Relaxed structures from a DFT study of an O vacancy near the interface of amorphous HfO2 on amorphous InGaZn4O7

They can include metastable forms and reference structures, such as a clean host or a free molecule. Learned potentials proposed many of the starting structures, and made any amorphous part.

A reaction's end (Ga11HHf40In11O156Zn44, charge +1), relaxed in r2SCAN:
263
Lattice="11 0 0 0 11 0 0 0 26.5684" pbc="T T T"
O 4.424 8.631 0.093
O 2.978 6.481 0.636
O 10.96 7.134 0.57
In 1.461 2.564 0.837
O 6.792 8.988 0.897
O 9.72 9.511 0.893
Zn 0.132 10.825 1.032
Zn 7.336 7.123 1.112
O 6.18 5.558 1.313
O 1.89 10.006 1.294
Zn 5.889 1.826 1.443
Zn 2.871 8.39 1.366
O 5.189 0.002 1.498
O 1.312 4.519 1.479
In 7.989 10.535 1.585
Zn 4.407 5.971 1.941
O 10.831 1.604 2.005
Zn 3.327 0.087 2.076
Zn 10.145 7.923 2.194
O 7.767 1.466 2.301
O 2.607 1.866 2.459
Zn 5.546 9.181 2.466
O 5.333 3.283 2.566
O 8.855 4.134 2.699
Zn 6.881 4.372 2.721
Ga 9.27 2.374 2.774
O 8.397 7.266 2.802
O 4.262 7.818 2.791
Zn 1.45 5.187 3.241
O 3.429 5.454 3.628
O 7.037 9.971 3.579
Zn 0.96 1.838 3.686
O 0.067 6.473 3.681
In 3.698 3.218 3.754
O 10.265 9.147 3.917
O 3.968 10.549 3.932
In 8.985 5.711 4.144
Zn 5.748 0.23 4.373
O 1.683 3.518 4.439
O 9.923 1.854 4.503
Ga 3.696 7.129 4.476
Zn 8.174 8.68 4.462
O 2.187 8.312 4.555
O 7.022 4.877 4.65
Zn 10.117 10.92 4.686
Ga 0.396 7.915 4.782
O 1.257 0.286 5.032
O 4.992 2.051 5.033
Ga 2.72 10.021 5.108
Zn 6.33 3.35 5.518
O 8.205 7.188 5.699
O 5.016 7.373 5.711
Zn 0.936 4.633 5.921
O 9.948 4.919 5.884
Zn 9.489 3.021 6.1
Zn 6.471 6.118 6.148
O 8.853 10.374 6.066
O 2.205 5.971 6.443
O 5.965 10.835 6.381
Ga 1.156 1.326 6.587
O 0.023 7.89 6.572
O 7.709 2.394 6.741
Zn 4.638 1.302 6.778
Zn 5.33 8.973 6.758
O 3.306 9.535 6.813
Ga 7.652 0.486 6.901
O 0.379 2.933 6.918
O 5.305 4.46 6.939
In 9.387 6.523 7.343
Zn 10.123 9.511 7.31
O 2.811 1.143 7.373
Zn 3.639 5.218 7.484
O 0.142 0.182 7.643
Zn 1.825 7.473 7.652
O 7.55 5.509 8.06
O 6.312 8.298 8.377
Ga 2.601 10.399 8.355
In 6.506 3.628 8.515
O 5.157 1.975 8.57
O 7.688 0.234 8.712
Zn 0.625 3.873 8.685
O 10.672 5.567 8.734
O 9.378 8.345 8.734
O 3.49 6.808 8.884
O 1.49 8.976 8.857
O 2.575 4.068 8.969
Zn 3.254 2.272 9.239
Ga 0.168 0.872 9.357
Zn 4.585 8.299 9.429
Zn 5.76 0.427 9.523
O 4.156 10.199 9.513
O 10.664 2.555 9.741
In 6.663 6.412 9.733
O 1.973 0.687 9.752
In 7.711 9.29 9.765
O 5.335 4.785 10.184
In 10.913 8.886 10.279
O 10.066 10.816 10.324
Zn 8.262 1.296 10.42
O 7.317 3.029 10.473
In 3.309 5.445 10.477
Ga 10.239 5.864 10.472
O 8.396 6.05 10.934
O 5.937 8.02 10.917
O 6.89 10.886 11.029
O 0.488 7.07 11.107
O 3.899 1.934 11.188
In 3.212 10.86 11.345
Zn 5.553 3.099 11.548
O 8.922 8.837 11.5
Zn 10.79 2.576 11.689
Zn 8.422 4.151 11.687
O 10.434 4.497 11.703
O 1.507 9.758 11.915
O 3.675 6.879 12.142
O 9.162 1.591 12.236
O 2.301 4.612 12.157
Zn 2.01 7.919 12.178
Zn 9.403 10.614 12.232
Zn 2.583 2.713 12.362
Zn 8.309 7.355 12.555
Ga 5.093 7.977 12.654
O 4.508 9.852 12.712
Zn 6.359 10.604 12.83
O 0.978 1.756 12.968
Zn 0.565 5.449 13.047
O 5.786 1.532 13.159
O 5.121 4.082 13.297
O 6.547 7.033 13.41
H 6.735 1.651 13.534
O 8.269 4.058 13.625
Zn 3.539 5.279 13.574
Zn 1.038 10.751 13.703
O 1.379 7.123 13.808
Zn 6.599 5.097 13.947
O 9.527 6.659 13.913
O 10.168 9.951 13.897
Ga 8.533 2.152 14.028
O 2.972 2.673 14.334
O 7.062 9.574 14.291
Zn 10.723 8.096 14.357
O 0.081 4.395 14.634
O 4.528 8.094 14.682
Hf 4.807 2.443 14.803
O 2.3 9.648 14.824
Zn 4.213 10.117 14.82
Hf 0.952 2.58 15.028
Hf 9.334 5.192 15.332
O 9.875 2.07 15.411
O 3.082 5.669 15.427
Hf 8.699 10.256 15.373
O 1.095 0.693 15.528
Hf 2.556 7.648 15.451
Hf 6.513 7.801 15.519
O 7.287 5.899 15.622
O 4.849 0.685 15.865
O 5.098 3.83 16.143
O 8.458 8.353 16.099
O 0.661 7.987 16.184
O 8.176 3.83 16.341
O 7.662 0.617 16.453
O 10.226 10.011 16.635
O 1.847 3.249 16.747
O 5.882 9.191 16.929
Hf 1.326 10.238 16.878
O 5.419 6.644 17.025
O 9.827 6.04 17.11
Hf 3.345 4.644 17.203
O 2.944 8.808 17.167
Hf 8.832 2.161 17.311
Hf 6.649 4.801 17.447
Hf 10.097 8.029 17.492
Hf 5.934 0.142 17.649
O 1.986 0.672 18.068
O 10.314 3.553 18.15
Hf 4.511 7.995 18.186
O 10.247 1.045 18.318
O 2.959 6.296 18.282
O 7.303 2.949 18.417
Hf 0.966 2.289 18.526
O 4.904 4.355 18.541
O 0.334 9.385 18.673
O 7.724 5.91 18.789
O 7.559 0.355 18.943
O 8.741 8.703 18.899
O 4.81 9.947 18.925
O 5.105 1.533 19.148
O 2.358 3.851 19.146
Hf 9.62 5.168 19.22
O 0.258 6.822 19.285
Hf 9.406 10.62 19.575
O 5.644 7.468 19.827
Hf 4.228 3.264 20.1
Hf 1.847 5.7 20.101
Hf 7.685 7.707 20.298
Hf 7.263 2.049 20.355
Hf 1.106 8.819 20.407
Hf 4.392 0.01 20.533
O 0.711 2.023 20.525
O 8.694 3.715 20.453
O 2.765 7.583 20.619
O 2.434 10.337 20.579
O 9.044 1.178 20.816
O 0.006 4.696 20.753
O 9.026 6.451 20.965
O 5.922 3.454 21.113
O 10.918 10.383 21.069
O 3.384 1.694 21.192
O 3.559 4.987 21.195
O 8.394 9.554 21.272
O 6.202 0.541 21.383
Hf 10.094 2.782 21.565
Hf 4.716 7.415 21.675
Hf 1.629 0.743 21.883
O 4.74 9.482 21.865
O 10.998 8.012 22.067
O 6.74 8.022 22.153
O 1.43 5.959 22.327
Hf 10.231 5.929 22.513
O 5.771 5.915 22.614
O 7.836 2.537 22.661
Hf 6.623 10.074 22.7
O 10.861 1.174 22.945
O 1.731 3.225 22.922
Hf 9.928 9.892 22.867
Hf 6.566 4.101 22.989
O 1.655 9.747 23.042
Hf 2.942 4.659 23.142
O 10.321 3.968 23.216
O 3.603 7.347 23.368
O 8.294 5.505 23.454
Hf 1.571 7.729 23.48
O 8.314 10.905 23.548
O 4.64 3.507 23.627
O 2.376 1.003 23.825
O 8.884 8.272 23.775
Hf 7.141 7.11 24.093
O 5.752 0.611 24.206
Hf 0.553 2.473 24.498
O 10.978 6.737 24.494
O 6.097 8.918 24.484
Hf 7.774 1.524 24.645
O 2.471 5.702 24.835
O 10.792 9.711 24.772
Hf 4.085 1.909 24.856
Zn 9.164 4.153 24.918
O 7.212 3.595 24.975
O 9.564 2.112 25.103
Hf 1.869 10.439 25.074
O 5.633 6.119 25.233
O 2.148 8.404 25.312
Hf 3.946 7.161 25.455
O 2.423 2.952 25.574
Hf 9.867 8.125 25.663
O 3.705 0.056 25.771
O 0.01 4.119 25.756
O 8.199 7.038 25.917
Hf 5.596 10.204 26.04
O 0.827 0.928 26.056
O 7.322 0.391 26.295
Zn 5.943 4.415 26.268
O 5.144 2.618 26.372
Hf 1.11 5.677 26.4

A reaction's end (Ga11HHf40In11O156Zn44, charge +1), relaxed in r2SCAN:
263
Lattice="11 0 0 0 11 0 0 0 26.5684" pbc="T T T"
O 4.424 8.632 0.096
O 2.973 6.485 0.639
O 10.967 7.135 0.57
In 1.455 2.565 0.832
O 6.795 8.987 0.895
O 9.72 9.508 0.902
Zn 0.13 10.823 1.027
Zn 7.332 7.12 1.101
O 6.173 5.557 1.31
O 1.884 10.003 1.31
Zn 5.89 1.827 1.441
Zn 2.864 8.389 1.365
O 5.191 0.001 1.503
O 1.31 4.517 1.482
In 7.99 10.535 1.584
Zn 4.404 5.977 1.94
O 10.83 1.599 2.011
Zn 3.327 0.089 2.067
Zn 10.148 7.924 2.187
O 7.764 1.461 2.315
O 2.601 1.867 2.456
Zn 5.543 9.175 2.454
O 5.351 3.275 2.588
O 8.867 4.134 2.68
Zn 6.895 4.376 2.699
Ga 9.271 2.372 2.77
O 8.399 7.258 2.79
O 4.257 7.818 2.795
Zn 1.443 5.183 3.245
O 3.424 5.451 3.624
O 7.036 9.963 3.579
Zn 0.958 1.834 3.688
In 3.69 3.218 3.741
O 0.068 6.482 3.675
O 10.248 9.152 3.924
O 3.958 10.558 3.932
In 9.003 5.704 4.129
Zn 5.746 0.226 4.361
Zn 8.17 8.655 4.424
O 9.915 1.862 4.507
O 1.68 3.511 4.451
Ga 3.682 7.126 4.476
O 2.175 8.315 4.542
O 7.043 4.876 4.634
Zn 10.096 10.925 4.689
Ga 0.386 7.923 4.782
O 1.238 0.288 5.048
O 4.981 2.042 5.022
Ga 2.705 10.024 5.095
Zn 6.307 3.354 5.459
O 8.224 7.189 5.682
O 5.014 7.377 5.7
Zn 0.949 4.625 5.943
O 9.965 4.921 5.874
Zn 9.484 3.033 6.092
Zn 6.482 6.13 6.108
O 8.875 10.411 6.11
O 2.214 5.982 6.427
O 5.969 10.841 6.377
Ga 1.138 1.328 6.603
O 0.031 7.905 6.578
O 7.698 2.408 6.743
Zn 5.326 8.982 6.733
Zn 4.627 1.292 6.759
O 3.285 9.53 6.798
Ga 7.646 0.493 6.925
O 0.362 2.931 6.947
O 5.303 4.473 6.892
In 9.413 6.531 7.329
Zn 10.135 9.526 7.34
O 2.805 1.146 7.376
Zn 3.648 5.23 7.472
Zn 1.839 7.497 7.641
O 0.173 0.186 7.704
O 7.577 5.501 7.995
O 6.323 8.311 8.338
Ga 2.577 10.404 8.333
In 6.548 3.616 8.414
O 5.165 1.992 8.533
O 7.669 0.251 8.742
Zn 0.595 3.83 8.735
O 10.659 5.533 8.73
O 9.372 8.352 8.746
O 3.461 6.828 8.862
O 1.476 8.992 8.867
O 2.557 4.061 8.967
Zn 3.274 2.279 9.209
Ga 0.176 0.881 9.422
Zn 4.603 8.29 9.396
Zn 5.722 0.449 9.524
O 4.151 10.19 9.46
In 6.711 6.413 9.651
O 1.999 0.715 9.782
O 10.64 2.542 9.845
In 7.689 9.302 9.773
O 5.298 4.849 10.051
In 10.902 8.883 10.309
O 7.325 3.093 10.42
O 10.063 10.828 10.379
Zn 8.2 1.318 10.466
In 3.245 5.47 10.455
Ga 10.26 5.834 10.475
O 8.413 6.054 10.904
O 5.975 7.961 10.861
O 0.515 7.043 11.073
O 6.819 10.912 11.051
O 4.015 1.944 11.159
In 3.181 10.752 11.302
Zn 5.566 3.387 11.378
O 8.895 8.839 11.499
Zn 8.421 4.182 11.691
O 10.432 4.479 11.731
Zn 10.658 2.523 11.839
O 1.472 9.697 11.893
O 2.278 4.583 12.143
O 3.691 6.793 12.144
Zn 2.036 7.871 12.163
O 8.96 1.563 12.341
Zn 2.624 2.693 12.293
Zn 9.354 10.61 12.252
H 4.716 1.361 12.426
Zn 8.327 7.333 12.545
O 4.472 9.652 12.545
Ga 5.117 7.892 12.591
Zn 6.322 10.582 12.849
O 1.05 1.725 12.935
Zn 0.529 5.444 13.087
O 5.207 4.022 13.203
O 4.983 0.991 13.308
O 6.569 7.054 13.423
O 8.268 4.139 13.613
Zn 3.541 5.139 13.599
Zn 1.008 10.805 13.691
O 1.387 7.122 13.801
O 9.603 6.639 13.861
O 10.199 9.964 13.868
Ga 7.971 2.24 14.004
Zn 6.582 5.117 13.982
O 3.113 2.832 14.291
Zn 10.73 8.126 14.349
O 7.128 9.665 14.302
O 0.039 4.249 14.654
O 4.558 8.186 14.702
Zn 4.212 10.217 14.702
Hf 5.009 2.384 14.846
O 2.292 9.778 14.825
Hf 1.232 2.655 14.996
O 9.337 1.576 15.223
Hf 9.347 5.217 15.325
O 3.109 5.723 15.417
Hf 2.604 7.711 15.4
Hf 8.766 10.409 15.376
Hf 6.555 7.858 15.546
O 0.981 0.839 15.58
O 7.327 5.933 15.636
O 4.83 0.715 15.978
O 5.162 3.909 16.102
O 0.689 8.036 16.143
O 8.499 8.396 16.08
O 8.248 3.825 16.312
O 7.563 0.501 16.587
O 10.257 10.046 16.634
O 1.968 3.29 16.762
Hf 1.339 10.276 16.863
O 5.414 6.612 17.025
O 5.892 9.147 16.998
O 9.874 6.065 17.087
O 2.954 8.808 17.141
Hf 8.796 2.104 17.234
Hf 3.428 4.705 17.202
Hf 6.677 4.784 17.433
Hf 10.111 8.062 17.454
Hf 5.89 0.104 17.713
O 1.98 0.698 18.066
O 10.343 3.555 18.057
Hf 4.504 7.971 18.194
O 10.199 1.064 18.322
O 2.996 6.308 18.331
O 7.278 2.882 18.353
Hf 0.96 2.315 18.524
O 4.942 4.331 18.546
O 0.385 9.383 18.637
O 7.759 5.892 18.763
O 8.785 8.687 18.912
O 7.508 0.291 19.044
O 4.756 9.907 18.983
O 5.097 1.516 19.198
O 2.366 3.854 19.173
Hf 9.654 5.154 19.185
O 0.287 6.818 19.303
Hf 9.386 10.626 19.586
O 5.66 7.44 19.831
Hf 4.224 3.254 20.109
Hf 1.855 5.694 20.123
Hf 7.255 2.025 20.336
Hf 7.7 7.692 20.294
O 8.711 3.672 20.371
Hf 1.103 8.809 20.389
O 0.686 2.016 20.512
O 2.426 10.336 20.6
Hf 4.386 10.999 20.58
O 0.003 4.681 20.744
O 2.76 7.585 20.657
O 9.028 1.155 20.847
O 9.024 6.42 20.957
O 5.933 3.444 21.112
O 10.909 10.367 21.057
O 3.372 1.695 21.209
O 3.582 4.993 21.214
O 8.391 9.536 21.288
O 6.193 0.549 21.434
Hf 10.065 2.775 21.566
Hf 4.726 7.396 21.677
Hf 1.615 0.748 21.878
O 4.749 9.461 21.892
O 10.997 7.997 22.062
O 6.749 7.998 22.153
O 1.43 5.94 22.332
Hf 10.234 5.925 22.506
O 5.778 5.902 22.638
O 7.88 2.56 22.656
Hf 6.645 10.051 22.698
O 10.856 1.167 22.947
O 1.734 3.216 22.918
Hf 9.941 9.884 22.869
Hf 6.566 4.086 22.986
O 1.617 9.748 23.049
O 10.328 3.964 23.212
Hf 2.947 4.646 23.152
O 3.611 7.336 23.374
O 8.303 5.497 23.46
Hf 1.581 7.723 23.465
O 4.643 3.492 23.628
O 8.322 10.9 23.554
O 2.378 0.995 23.823
O 8.89 8.264 23.776
Hf 7.144 7.098 24.095
O 5.754 0.617 24.232
Hf 0.551 2.475 24.493
O 10.99 6.739 24.493
O 6.112 8.916 24.489
Hf 7.782 1.516 24.646
O 2.478 5.695 24.842
O 10.779 9.722 24.791
Hf 4.083 1.899 24.861
Zn 9.16 4.152 24.911
O 7.201 3.582 24.975
O 9.565 2.115 25.11
Hf 1.859 10.437 25.069
O 5.635 6.123 25.247
O 2.151 8.405 25.301
Hf 3.945 7.162 25.457
O 2.417 2.953 25.567
Hf 9.872 8.119 25.659
O 3.699 0.05 25.778
O 0.009 4.12 25.755
O 8.207 7.027 25.918
Hf 5.598 10.205 26.037
O 0.826 0.93 26.06
O 7.325 0.398 26.304
Zn 5.931 4.411 26.261
O 5.121 2.625 26.388
Hf 1.11 5.674 26.397

A reaction's end (Ga11HHf40In11O156Zn44, charge +1), relaxed in r2SCAN:
263
Lattice="11 0 0 0 11 0 0 0 26.5684" pbc="T T T"
O 4.407 8.634 0.14
O 10.968 7.126 0.554
O 2.97 6.481 0.661
In 1.476 2.522 0.85
O 6.795 8.97 0.898
O 9.723 9.498 0.874
Zn 0.157 10.79 1.039
Zn 7.348 7.107 1.099
O 6.184 5.548 1.316
Zn 5.919 1.803 1.435
Zn 2.866 8.367 1.441
O 1.877 9.973 1.427
O 1.308 4.482 1.481
O 5.197 10.983 1.529
In 7.996 10.514 1.586
O 10.863 1.567 2.02
Zn 4.427 5.993 1.96
Zn 3.341 0.056 2.116
Zn 10.164 7.919 2.17
O 7.799 1.435 2.328
O 2.633 1.846 2.468
Zn 5.548 9.127 2.471
O 5.419 3.235 2.615
O 8.918 4.114 2.653
Zn 6.947 4.363 2.67
Ga 9.306 2.35 2.766
O 8.425 7.238 2.776
O 4.256 7.787 2.858
Zn 1.469 5.154 3.236
O 3.451 5.401 3.607
O 7.048 9.934 3.575
Zn 0.99 1.807 3.704
In 3.729 3.194 3.731
O 0.103 6.472 3.651
O 10.256 9.143 3.903
O 3.976 10.547 3.98
In 9.058 5.685 4.106
Zn 5.772 0.2 4.36
O 1.716 3.49 4.446
Zn 8.195 8.641 4.42
O 9.95 1.846 4.506
O 2.18 8.306 4.526
O 7.114 4.849 4.61
Ga 3.638 7.04 4.559
Zn 10.117 10.909 4.696
Ga 0.396 7.92 4.758
O 5.014 2.011 5.02
O 1.251 0.258 5.062
Ga 2.716 9.991 5.12
Zn 6.347 3.324 5.384
O 8.276 7.167 5.66
O 5.041 7.34 5.707
Zn 1.032 4.634 5.925
O 10.041 4.917 5.859
Zn 9.546 3.027 6.079
Zn 6.532 6.11 6.063
O 8.887 10.363 6.099
O 2.347 6.032 6.281
O 5.983 10.804 6.382
Ga 1.161 1.302 6.615
O 0.081 7.897 6.565
O 7.753 2.366 6.711
Zn 5.351 8.946 6.724
Zn 4.664 1.276 6.759
O 5.361 4.454 6.827
O 3.247 9.427 6.833
Ga 7.669 0.447 6.926
O 0.426 2.933 6.928
In 9.47 6.525 7.307
Zn 10.163 9.508 7.346
O 2.839 1.084 7.362
Zn 3.717 5.237 7.425
Zn 1.96 7.58 7.543
O 0.13 0.207 7.697
O 7.644 5.474 7.938
In 6.643 3.579 8.307
O 6.348 8.287 8.328
Ga 2.606 10.377 8.383
O 5.213 1.996 8.516
O 7.671 0.212 8.748
Zn 0.627 3.826 8.715
O 10.692 5.528 8.733
O 9.381 8.335 8.744
O 2.596 4.067 8.848
O 3.493 6.831 8.811
O 1.464 8.981 8.875
Zn 3.258 2.266 9.15
Ga 0.19 0.866 9.428
Zn 4.629 8.291 9.397
Zn 5.746 0.449 9.54
O 4.185 10.188 9.474
In 6.742 6.368 9.577
O 2.004 0.686 9.763
O 10.698 2.545 9.842
In 7.679 9.282 9.791
O 5.32 4.823 9.961
O 7.404 3.086 10.326
In 10.892 8.878 10.302
Zn 8.253 1.312 10.449
In 3.283 5.44 10.381
O 10.054 10.82 10.376
Ga 10.241 5.833 10.458
O 6.027 7.883 10.825
O 8.398 6.04 10.896
O 4.008 1.92 11.037
Zn 5.531 3.183 11.046
O 0.444 7.061 11.148
O 6.837 10.964 11.109
In 3.268 10.867 11.356
O 8.865 8.812 11.508
Zn 8.37 4.184 11.721
O 10.39 4.487 11.736
Zn 10.764 2.562 11.821
O 1.53 9.779 11.922
O 2.348 4.503 12.014
O 3.645 6.794 12.083
Zn 2.029 7.946 12.156
Zn 9.288 10.597 12.234
O 9.055 1.593 12.32
Zn 2.822 2.664 12.376
O 4.518 9.541 12.4
Ga 5.142 7.814 12.506
Zn 8.245 7.304 12.551
Zn 6.2 10.793 12.926
O 1.127 1.773 12.953
O 5.5 3.629 13
H 6.26 2.993 13.148
Zn 0.225 5.589 13.118
O 6.479 6.944 13.455
O 4.549 0.757 13.589
Zn 3.002 5.443 13.552
O 8.177 4.132 13.655
Zn 0.956 10.854 13.678
O 1.415 7.086 13.787
O 9.58 6.662 13.875
O 10.158 9.977 13.85
Ga 8.066 2.183 13.951
Zn 6.408 5.03 14.201
O 3.091 3.022 14.349
Zn 10.73 8.166 14.35
O 7.075 9.639 14.255
Zn 3.996 10.069 14.352
O 10.974 4.283 14.664
O 4.456 8.174 14.725
Hf 4.875 2.264 14.912
O 2.146 9.724 14.862
Hf 1.194 2.707 14.977
O 9.321 1.571 15.238
Hf 8.695 10.399 15.346
Hf 9.28 5.229 15.39
O 3.03 5.755 15.426
Hf 2.539 7.738 15.53
Hf 6.467 7.895 15.544
O 0.989 0.883 15.573
O 7.338 6.003 15.7
O 5.27 4.068 15.858
O 8.423 8.435 16.101
O 0.603 7.979 16.154
O 8.21 3.806 16.321
O 4.733 1.11 16.44
O 7.487 0.515 16.529
O 10.221 10.057 16.585
O 1.909 3.337 16.767
Hf 1.28 10.34 16.892
O 5.357 6.649 17.035
O 5.798 9.196 16.979
O 9.822 6.087 17.142
Hf 3.401 4.72 17.154
O 2.866 8.855 17.236
Hf 8.728 2.07 17.279
Hf 6.654 4.792 17.435
Hf 10.024 8.108 17.45
Hf 5.875 0.15 17.767
O 1.947 0.743 18.081
O 10.288 3.567 18.087
Hf 4.477 8.015 18.223
O 10.2 1.072 18.301
O 2.956 6.303 18.277
O 7.271 2.954 18.395
O 4.903 4.242 18.435
Hf 0.935 2.366 18.522
O 0.281 9.443 18.651
O 7.711 5.91 18.791
O 8.708 8.738 18.909
O 7.58 0.419 18.991
O 4.789 9.922 19.046
O 2.353 3.866 19.186
Hf 9.605 5.163 19.211
O 5.152 1.532 19.313
O 0.31 6.89 19.353
Hf 9.402 10.65 19.599
O 5.635 7.445 19.838
Hf 4.208 3.257 20.103
Hf 1.849 5.711 20.116
Hf 7.673 7.708 20.3
Hf 7.242 2.054 20.385
O 8.69 3.702 20.423
Hf 1.083 8.801 20.369
O 0.683 2.035 20.515
Hf 4.385 0.011 20.631
O 2.778 7.606 20.608
O 2.42 10.344 20.575
O 10.995 4.701 20.735
O 9.036 1.175 20.868
O 9.023 6.453 20.952
O 5.91 3.493 21.115
O 10.916 10.382 21.069
O 3.355 1.718 21.216
O 3.584 5.023 21.195
O 8.389 9.553 21.295
O 6.218 0.533 21.459
Hf 10.078 2.787 21.57
Hf 4.707 7.416 21.688
Hf 1.606 0.741 21.865
O 4.728 9.475 21.944
O 10.985 8.028 22.066
O 6.734 8.009 22.157
O 1.423 5.973 22.318
Hf 10.229 5.936 22.502
O 7.826 2.552 22.666
O 5.75 5.922 22.659
Hf 6.638 10.051 22.737
Hf 9.916 9.897 22.862
O 10.862 1.185 22.951
O 1.738 3.277 22.958
Hf 6.553 4.107 22.997
O 1.662 9.759 23.032
O 10.313 3.979 23.21
Hf 2.965 4.7 23.15
O 8.284 5.51 23.445
O 3.578 7.308 23.373
Hf 1.556 7.745 23.473
O 4.635 3.509 23.645
O 8.313 10.912 23.58
O 2.384 1.019 23.807
O 8.854 8.288 23.784
Hf 7.123 7.098 24.107
O 5.74 0.612 24.247
Hf 0.554 2.491 24.5
O 10.97 6.743 24.473
O 6.079 8.906 24.514
Hf 7.766 1.532 24.663
O 10.8 9.693 24.753
Hf 4.078 1.909 24.868
Zn 9.152 4.165 24.915
O 2.469 5.694 24.865
O 7.201 3.602 24.986
Hf 1.864 10.451 25.035
O 9.557 2.12 25.104
O 5.614 6.132 25.264
O 2.159 8.426 25.3
Hf 3.924 7.176 25.481
O 2.411 2.939 25.596
Hf 9.864 8.116 25.649
O 10.994 4.127 25.748
O 3.683 0.055 25.791
O 8.208 7.004 25.911
O 0.822 0.906 26.054
Hf 5.578 10.203 26.064
O 7.303 0.408 26.324
Zn 5.918 4.415 26.268
O 5.126 2.621 26.397
Hf 1.11 5.652 26.416
